Relaxed structures: Im-3m Li(100) on P6/mmm YB2(10-11)

4 cells of Li(100) on 3 of YB2(10-11), with [010] along [1-10-1]; the film is strained by +0.6% and −2.3% in the plane and +1.8% along its normal. The learned potential PET-MAD placed the film on the substrate, for up to three pairs of terminations. DFT then relaxed up to 6 Å on each side of the interface, with the rest of the substrate held and the rest of the film rigid, and the same atoms of each slab alone.

The interface (B36Li28Y18), relaxed in r2SCAN+rVV10:
82
Lattice="-4.9437 -4.8007 0 4.9437 -4.8007 0 0 0 38.4" pbc="T T F"
Y -3.295 -3.763 7.242
Y 0.001 -3.763 7.242
Y 3.296 -3.763 7.242
B 0.003 -6.433 7.282
B -1.645 -1.632 7.282
B 1.65 -1.632 7.282
B -1.647 -5.883 7.747
B 1.649 -5.883 7.747
B 0.001 -1.083 7.747
B 0 -9.447 9.289
B -1.648 -4.646 9.289
B 1.648 -4.646 9.289
Y 0 -6.807 9.727
Y -1.648 -2.006 9.727
Y 1.648 -2.006 9.727
B -3.297 -4.107 10.014
B -0.001 -4.107 10.014
B 3.295 -4.107 10.014
B -1.647 -7.781 11.595
B 1.649 -7.781 11.595
B 0.001 -2.981 11.595
Y -1.648 -5.091 11.967
Y 1.648 -5.091 11.967
Y 0 -0.29 11.967
B 0 -7.208 12.35
B -1.648 -2.408 12.35
B 1.648 -2.408 12.35
B -3.296 -6.077 13.88
B 0 -6.077 13.88
B 3.296 -6.077 13.88
Y -3.296 -3.394 14.262
Y 0 -3.394 14.262
Y 3.296 -3.394 14.262
B -1.645 -5.52 14.64
B 1.648 -5.522 14.641
B -0.002 -0.719 14.64
B 0.001 -9.181 16.187
B -1.649 -4.38 16.187
B 1.648 -4.38 16.181
Y 0.001 -6.467 16.543
Y -1.649 -1.666 16.543
Y 1.648 -1.661 16.523
B -3.296 -3.838 16.946
B -0.005 -3.837 16.94
B 3.301 -3.837 16.94
B -1.653 -7.472 18.398
B 1.648 -7.485 18.411
B 0.005 -2.671 18.398
Y 1.648 -4.782 18.91
Y -0.004 -9.587 18.954
Y -1.644 -4.787 18.953
B 1.648 -2.154 18.992
B 0.002 -6.956 19.057
B -1.649 -2.156 19.055
Li 1.651 -7.566 20.667
Li -1.764 -7.389 20.662
Li 0.114 -2.586 20.661
Li 0.149 -5.611 21.768
Li 3.143 -5.61 21.776
Li -3.293 -5.631 22.278
Li -0.359 -8.25 22.838
Li -1.278 -3.449 22.843
Li 1.653 -3.588 23.861
Li -0.932 -5.831 24.498
Li -0.703 -1.028 24.5
Li 1.653 -7.975 24.577
Li -0.818 -8.159 26.363
Li -3.29 -5.759 26.363
Li 1.654 -5.759 26.363
Li -0.818 -3.359 26.363
Li -0.82 -5.757 28.076
Li -3.292 -3.357 28.076
Li 1.651 -3.357 28.076
Li -0.82 -0.956 28.076
Li -0.822 -8.152 29.789
Li -3.294 -5.752 29.789
Li 1.65 -5.752 29.789
Li -0.822 -3.352 29.789
Li -0.826 -5.751 31.668
Li -3.297 -3.35 31.668
Li 1.646 -3.35 31.668
Li -0.826 -0.95 31.668

The strained slab of Im-3m Li(100) alone (Li28), relaxed in r2SCAN+rVV10:
28
Lattice="-4.9437 -4.8007 0 4.9437 -4.8007 0 0 0 24" pbc="T T F"
Li -0.812 -5.797 6.307
Li -3.284 -3.397 6.307
Li 1.66 -3.397 6.307
Li -0.812 -0.997 6.307
Li -0.811 -8.198 8.232
Li -3.283 -5.798 8.232
Li 1.66 -5.798 8.232
Li -0.811 -3.398 8.232
Li -0.811 -5.799 10.076
Li -3.282 -3.399 10.076
Li 1.661 -3.399 10.076
Li -0.811 -0.998 10.076
Li -0.81 -8.201 12.001
Li -3.281 -5.8 12.001
Li 1.662 -5.8 12.001
Li -0.81 -3.4 12.001
Li -0.812 -5.798 13.714
Li -3.284 -3.398 13.714
Li 1.66 -3.398 13.714
Li -0.812 -0.998 13.714
Li -0.813 -8.194 15.427
Li -3.285 -5.793 15.427
Li 1.658 -5.794 15.427
Li -0.813 -3.393 15.427
Li -0.817 -5.792 17.305
Li -3.289 -3.392 17.305
Li 1.655 -3.392 17.305
Li -0.817 -0.991 17.305
